Relaxed point defects in HfZnS3 (Pnma)

Each is one defect in a periodic cell, named by the atoms that it adds and removes. Nearby atoms may have rearranged, and its site needn't be the most stable one. Unless it was free, the lattice is the bulk crystal's, which may come from another functional.

P in place of one S atom (Hf12PS35Zn12, charge +1), relaxed in r2SCAN:
60
Lattice="9.945 0 0 0 11.143 0 0 0 12.3128" pbc="T T T"
P 8.778 2.231 0.937
S 9.156 6.419 1.188
S 2.616 2.764 1.283
S 2.694 10.127 1.339
S 9.155 10.076 1.283
Hf 1.141 4.736 1.43
S 2.754 6.481 1.372
Hf 1.055 0.852 1.46
Hf 1.029 8.338 1.544
S 5.779 4.63 2.218
S 5.837 8.298 2.227
S 5.662 0.829 2.263
Zn 7.067 2.717 2.407
Zn 7.211 6.443 2.466
Zn 7.142 10.193 2.471
Zn 2.206 2.769 3.663
Zn 2.212 10.178 3.715
S 0.793 4.599 3.834
Zn 2.204 6.456 3.754
S 0.848 0.91 3.888
S 0.838 8.315 3.966
Hf 5.988 4.598 4.644
Hf 5.934 0.888 4.653
Hf 6.005 8.311 4.662
S 7.608 2.727 4.764
S 7.638 6.452 4.83
S 7.617 10.201 4.826
S 4.121 2.778 4.945
S 4.149 6.471 4.966
S 4.131 10.153 4.968
S 5.724 0.921 7.325
S 5.749 4.628 7.328
S 5.754 8.351 7.344
S 2.271 0.914 7.487
S 2.266 4.645 7.504
S 2.255 8.34 7.512
Hf 3.897 2.787 7.612
Hf 3.921 6.498 7.63
Hf 3.894 10.185 7.618
Zn 7.816 0.999 8.117
S 9.061 2.851 8.273
S 9.04 6.587 8.398
S 9 10.289 8.511
Zn 7.666 4.727 8.57
Zn 7.63 8.415 8.66
Zn 2.825 0.907 9.84
Zn 2.831 4.635 9.846
Zn 2.772 8.361 9.868
S 4.175 2.774 10.049
S 4.15 6.509 10.073
S 4.172 10.196 10.054
Hf 9.131 2.959 10.704
Hf 8.862 6.578 10.832
S 7.331 4.65 10.949
Hf 9.021 10.239 10.969
S 0.9 0.938 11.073
S 0.879 4.748 11.109
S 0.823 8.382 11.135
S 7.274 8.447 11.052
S 7.619 1.202 11.708

P in place of one S atom (Hf12PS35Zn12, charge +3), loosely relaxed in r2SCAN:
60
Lattice="9.945 0 0 0 11.143 0 0 0 12.3128" pbc="T T T"
P 8.486 1.636 0.894
S 2.757 2.88 1.234
S 9.283 6.521 1.224
Hf 1.307 0.946 1.305
S 2.787 10.2 1.279
S 8.942 10.688 1.253
Hf 1.3 4.842 1.443
S 2.917 6.591 1.414
Hf 1.238 8.306 1.468
S 5.909 4.607 2.208
S 5.887 8.221 2.243
S 5.47 0.772 2.324
Zn 6.918 2.568 2.43
Zn 7.333 6.424 2.54
Zn 6.976 10.186 2.546
S 0.841 1.03 3.7
Zn 2.267 2.838 3.657
Zn 2.206 10.285 3.697
S 0.835 4.658 3.794
S 0.8 8.435 3.835
Zn 2.183 6.56 3.872
Hf 5.872 0.85 4.722
S 7.604 2.654 4.736
Hf 6.029 4.57 4.671
Hf 6.008 8.272 4.71
S 7.59 10.196 4.844
S 7.666 6.435 4.896
S 4.126 2.802 4.977
S 4.156 6.449 4.995
S 4.086 10.11 4.994
S 5.707 0.905 7.36
S 5.755 4.615 7.359
S 5.738 8.34 7.372
S 2.259 0.911 7.484
Hf 3.884 2.79 7.642
S 2.25 4.639 7.551
S 2.229 8.314 7.555
Hf 3.863 10.163 7.636
Hf 3.908 6.482 7.678
Zn 7.835 0.983 8.037
S 9.078 2.866 8.231
S 9 10.238 8.43
S 9.043 6.558 8.458
Zn 7.64 4.72 8.634
Zn 7.602 8.365 8.679
Zn 2.841 0.902 9.808
Zn 2.832 4.621 9.889
Zn 2.769 8.357 9.899
S 4.169 2.762 10.08
S 4.134 6.501 10.127
S 4.159 10.189 10.077
Hf 9.171 2.871 10.6
Hf 8.93 10.213 10.828
Hf 8.881 6.544 10.877
S 0.878 0.907 11.027
S 7.405 4.568 11.062
S 7.269 8.422 11.099
S 0.869 4.683 11.171
S 0.785 8.451 11.18
S 7.419 1.191 11.379

P in place of one S atom (Hf12PS35Zn12, charge +2, atomic moments summing to 0.6 μB), loosely relaxed in r2SCAN:
60
Lattice="9.945 0 0 0 11.143 0 0 0 12.3128" pbc="T T T"
P 8.619 2.084 0.931
S 2.638 2.8 1.246
S 9.192 6.431 1.202
S 2.724 10.147 1.339
S 9.15 10.17 1.27
Hf 1.147 0.858 1.395
Hf 1.235 4.823 1.443
S 2.802 6.582 1.402
Hf 1.026 8.369 1.557
S 5.772 4.643 2.216
S 5.855 8.279 2.228
S 5.612 0.795 2.263
Zn 6.963 2.697 2.419
Zn 7.236 6.433 2.479
Zn 7.125 10.182 2.48
Zn 2.211 2.792 3.642
Zn 2.201 10.222 3.73
S 0.815 0.956 3.808
S 0.813 4.633 3.819
Zn 2.201 6.508 3.802
S 0.818 8.363 3.966
Hf 5.907 0.874 4.665
S 7.591 2.715 4.745
Hf 5.984 4.6 4.659
Hf 6.008 8.302 4.671
S 7.642 6.445 4.84
S 7.609 10.206 4.827
S 4.11 2.782 4.942
S 4.151 6.477 4.984
S 4.116 10.142 4.978
S 5.717 0.918 7.325
S 5.749 4.62 7.34
S 5.746 8.347 7.348
S 2.265 0.91 7.489
S 2.255 4.644 7.511
S 2.245 8.331 7.524
Hf 3.884 2.789 7.612
Hf 3.911 6.493 7.646
Hf 3.884 10.175 7.625
Zn 7.832 0.966 8.037
S 9.07 2.848 8.224
S 9.032 6.559 8.419
S 8.995 10.259 8.502
Zn 7.652 4.71 8.595
Zn 7.612 8.387 8.667
Zn 2.836 0.906 9.831
Zn 2.829 4.627 9.852
Zn 2.778 8.356 9.875
S 4.174 2.77 10.05
S 4.145 6.498 10.09
S 4.17 10.193 10.064
Hf 9.171 2.882 10.609
Hf 8.876 6.542 10.842
Hf 9.003 10.172 10.944
S 7.383 4.574 11.002
S 0.886 0.91 11.054
S 0.868 4.69 11.128
S 0.819 8.369 11.144
S 7.271 8.406 11.075
S 7.547 1.189 11.627
